Relaxed structures from a DFT study of Au on Si's site next to interstitial O in Si (Fd-3m)

They can include metastable forms, forms that only their symmetry keeps from distorting, and reference structures, such as a clean host or a free molecule. Many lattices were held, and may come from another functional. Learned potentials proposed many of the starting structures, and made any amorphous part.

A supercell with the defect (1 Au, 1 O and 215 Si atoms, charge -1), relaxed in r2SCAN:
217
Lattice="16.3327 0 0 0 0 16.3327 0 -16.3327 0" pbc="T T T"
Si 0.661 -15.635 0.68
Si 6.111 -15.65 0.671
Si 3.387 -12.925 0.67
Si 8.818 -12.93 0.709
Si 14.271 -12.911 0.727
Si 6.122 -10.206 0.679
Si 11.559 -10.199 0.701
Si 3.405 -7.481 0.677
Si 8.845 -7.484 0.683
Si 14.292 -7.454 0.711
Si 0.679 -4.75 0.674
Si 6.123 -4.761 0.679
Si 11.567 -4.761 0.678
Si 3.394 -2.032 0.675
Si 8.842 -2.043 0.676
Si 14.287 -2.028 0.671
Si 11.514 -15.667 0.75
Si 0.699 -10.152 0.755
Si 4.75 -14.286 2.03
Si 4.766 -8.842 2.04
Si 2.041 -6.117 2.034
Si 7.485 -6.123 2.043
Si 4.76 -3.399 2.035
Si 10.203 -3.404 2.038
Si 15.646 -3.389 2.032
Si 2.032 -0.67 2.033
Si 7.476 -0.679 2.031
Si 10.173 -14.287 2.081
Si 15.645 -14.282 2.059
Si 2.053 -11.562 2.063
Si 7.47 -11.564 2.055
Si 12.914 -11.552 2.078
Si 10.201 -8.84 2.054
Si 15.648 -8.81 2.083
Si 12.925 -6.106 2.057
Si 12.924 -0.69 2.058
Si 8.823 -15.66 3.415
Si 14.286 -15.654 3.412
Si 3.397 -15.649 3.397
Si 0.681 -12.925 3.413
Si 6.11 -12.929 3.395
Si 11.554 -12.928 3.426
Si 3.419 -10.203 3.414
Si 8.844 -10.208 3.412
Si 14.288 -10.193 3.427
Si 0.688 -7.463 3.419
Si 6.127 -7.487 3.405
Si 11.569 -7.484 3.411
Si 3.404 -4.764 3.397
Si 8.848 -4.766 3.405
Si 14.292 -4.75 3.397
Si 11.563 -2.057 3.409
Si 0.677 -2.036 3.397
Si 6.125 -2.044 3.397
Si 2.045 -14.29 4.767
Si 7.469 -14.29 4.751
Si 12.926 -14.292 4.772
Si 4.781 -11.565 4.768
Si 10.201 -11.564 4.784
Si 15.652 -11.565 4.773
Si 2.048 -8.843 4.764
Si 7.488 -8.847 4.771
Si 12.926 -8.838 4.785
Si 4.765 -6.125 4.763
Si 10.208 -6.127 4.771
Si 15.65 -6.109 4.753
Si 2.041 -3.403 4.751
Si 7.486 -3.403 4.763
Si 12.925 -3.419 4.764
Si 4.765 -0.68 4.75
Si 10.201 -0.688 4.759
Si 15.652 -0.682 4.767
Si 6.135 -15.66 6.108
Si 11.56 -15.665 6.119
Si 0.678 -15.65 6.129
Si 3.422 -12.926 6.111
Si 8.825 -12.938 6.117
Si 14.292 -12.933 6.131
Si 0.689 -10.203 6.124
Si 6.14 -10.212 6.141
Si 11.581 -10.22 6.149
Si 3.411 -7.49 6.129
Si 8.856 -7.496 6.135
Si 14.3 -7.465 6.118
Si 0.689 -4.775 6.109
Si 6.129 -4.769 6.124
Si 11.572 -4.778 6.138
Si 14.288 -2.064 6.108
Si 3.41 -2.049 6.105
Si 8.85 -2.05 6.128
Si 4.797 -14.29 7.454
Si 10.189 -14.297 7.463
Si 15.652 -14.29 7.495
Si 2.063 -11.571 7.465
Si 7.5 -11.572 7.506
Si 12.943 -11.582 7.512
Si 4.773 -8.852 7.493
Si 10.219 -8.857 7.502
Si 15.656 -8.827 7.466
Si 2.047 -6.128 7.482
Si 7.492 -6.131 7.488
Si 12.934 -6.137 7.504
Si 4.767 -3.405 7.479
Si 10.212 -3.412 7.491
Si 15.652 -3.435 7.456
Si 2.054 -0.691 7.462
Si 7.488 -0.684 7.481
Si 12.93 -0.707 7.459
Si 3.458 -15.67 8.79
Si 8.844 -15.659 8.845
Si 14.267 -15.679 8.812
Si 11.572 -12.985 8.831
Si 0.699 -12.906 8.822
Si 3.402 -10.206 8.849
Si 14.343 -10.209 8.832
Si 0.687 -7.485 8.845
Si 3.419 -4.778 8.842
Si 0.7 -2.097 8.791
Si 6.138 -2.057 8.841
Si 11.565 -2.044 8.847
Si 6.125 -12.932 8.854
Si 8.88 -10.23 8.874
Si 6.143 -7.499 8.854
Si 11.589 -7.516 8.872
Si 8.858 -4.782 8.853
Si 14.293 -4.764 8.855
Si 2.115 -14.294 10.105
Si 15.655 -0.752 10.105
Si 12.902 -14.365 10.182
Si 7.492 -14.292 10.211
Si 4.756 -11.57 10.215
Si 10.255 -11.605 10.221
Si 15.714 -11.536 10.188
Si 7.506 -8.863 10.215
Si 12.965 -8.889 10.221
Si 2.071 -8.815 10.214
Si 4.789 -6.126 10.207
Si 10.224 -6.143 10.214
Si 15.654 -6.129 10.211
Si 2.053 -3.423 10.194
Si 7.486 -3.427 10.207
Si 12.932 -3.394 10.215
Si 4.783 -0.689 10.194
Si 10.176 -0.712 10.212
Si 0.806 -15.776 11.341
Si 11.537 -15.673 11.529
Au 14.145 -12.796 11.474
Si 0.7 -10.175 11.533
Si 3.428 -2.067 11.548
Si 6.126 -15.654 11.568
Si 3.384 -12.942 11.567
Si 8.858 -12.937 11.578
Si 11.657 -10.294 11.608
Si 6.126 -10.211 11.572
Si 3.426 -7.464 11.567
Si 8.881 -7.52 11.579
Si 14.298 -7.496 11.578
Si 0.682 -4.765 11.568
Si 6.147 -4.786 11.569
Si 11.572 -4.765 11.572
Si 8.825 -2.066 11.566
Si 14.302 -2.023 11.568
O 16.144 -14.77 12.142
Si 4.76 -14.288 12.924
Si 10.225 -14.295 12.932
Si 2.012 -11.554 12.915
Si 7.49 -11.571 12.931
Si 10.255 -8.893 12.933
Si 15.659 -8.857 12.935
Si 4.764 -8.844 12.93
Si 2.045 -6.122 12.931
Si 7.51 -6.147 12.93
Si 12.933 -6.127 12.931
Si 4.783 -3.419 12.922
Si 10.206 -3.402 12.93
Si 15.651 -3.398 12.924
Si 2.061 -0.7 12.889
Si 7.486 -0.682 12.93
Si 12.915 -0.65 12.915
Si 12.974 -11.597 13.133
Si 15.287 -13.932 13.237
Si 3.371 -15.633 14.271
Si 8.85 -15.648 14.289
Si 6.122 -12.93 14.29
Si 3.394 -10.213 14.282
Si 8.846 -10.209 14.297
Si 0.679 -7.486 14.291
Si 6.123 -7.483 14.292
Si 11.569 -7.484 14.296
Si 8.844 -4.761 14.292
Si 14.291 -4.761 14.29
Si 3.394 -4.75 14.289
Si 0.662 -2.011 14.273
Si 6.112 -2.032 14.288
Si 11.574 -2.033 14.282
Si 14.154 -15.609 14.391
Si 11.52 -12.929 14.37
Si 0.633 -12.791 14.39
Si 14.294 -10.147 14.38
Si 2 -14.266 15.638
Si 4.76 -11.566 15.648
Si 4.76 -6.114 15.648
Si 2.026 -3.376 15.641
Si 7.476 -3.397 15.647
Si 12.928 -3.397 15.648
Si 4.737 -0.663 15.639
Si 15.627 -0.642 15.64
Si 7.483 -14.291 15.652
Si 10.168 -11.56 15.697
Si 2.042 -8.843 15.654
Si 7.484 -8.841 15.651
Si 12.918 -8.8 15.701
Si 10.203 -6.122 15.651
Si 15.653 -6.119 15.653
Si 10.205 -0.679 15.654
Si 12.838 -14.278 15.771
Si 15.64 -11.474 15.775
